Crystal record: IrRhIn4 (P4/mmm)

This crystal was built from IrRhSn4 (P4/mmm; itself a constructed crystal) by replacing Sn by Ge, then replacing Ge by In.

Method
r2SCAN: meta-GGA DFT (VASP), gave the structure
HSE06: hybrid DFT (VASP), at the r2SCAN geometry
PBEsol: plane-wave DFT (VASP), relaxed for itself
RPA@r2SCAN: random-phase approximation (VASP), at the r2SCAN geometry

Computing times, on virtual CPUs of a shared AMD EPYC server
Method | k-points | One run
r2SCAN (VASP) | 9×9×7 | not given
r2SCAN (GPAW) | 9×9×7 | 2.3 min on 8 CPUs
PBEsol (VASP) | 9×9×7 | not given
MS-B86bl (VASP) | 9×9×7 | not given
SCAN (VASP) | 9×9×7 | not given
HSE06 (VASP) | 8×8×6 | not given
RPA@r2SCAN (VASP) | n/a | not given
PBEsol+DMFT (w2dynamics) | 10×10×6 | not given
One run is the wall time to compute the 6-atom cell from scratch, at fixed geometry with those k-points, plus any analysis of its bands, orbitals and charges, which differs between methods. HSE06 (VASP) takes its exact exchange from every second k-point along each axis. The RPA's time for a cell covers about twenty starts of its program, on the primitive cell and several k-meshes, which count as one run. DMFT's k-points and times are for primitive cells, which can have fewer atoms, and one run covers its bands and all the iterations of its loop.

The RPA's numerical error is about 5 meV per atom in a crystal with a clear gap and 15 in one without, or at times three times that, so it doesn't resolve smaller differences. HSE06 tends to make a metal's bands too wide and its moments too large, so a GGA is often nearer to measurement. The density of states is a broadened average over interpolated bands, and can be 20% or more from the value at the Fermi level itself.

Structure
The crystal is tetragonal (P4/mmm). Its primitive cell in JSON:
{"lattice_angstrom": [[4.4883, 0.0, 0.0], [0.0, 4.4883, 0.0], [0.0, 0.0, 6.3381]], "species": ["Rh", "In", "In", "In", "In", "Ir"], "fractional": [[0.0, 0.0, 0.0], [0.0, 0.5, 0.249], [0.0, 0.5, 0.751], [0.5, 0.0, 0.249], [0.5, 0.0, 0.751], [0.5, 0.5, 0.5]]}

Properties
Method | Formation energy (eV/atom) | Volume per atom (Å³) | Density of states at E_F (states/eV per atom)
r2SCAN | −0.342 | 21.28 | 0.50
HSE06 | n/a | n/a | 0.41
PBEsol | −0.223 | 20.90 | 0.52
RPA@r2SCAN | −0.276 | n/a | n/a

It has no band gap in r2SCAN. It has none in HSE06 either. Dynamical mean-field theory (PBEsol+DMFT in w2dynamics; U = 4.5 eV and J = 0.67 eV on Rh d) describes the paramagnet at 600 K. Such results depend on U and J. The paramagnet is a Fermi liquid. It has a mass enhancement of 1.0 and no large unscreened d moment.

Stability
At 0 K, the machine-learned potential PET-OMAD-S finds no imaginary vibration in a supercell of 48 atoms.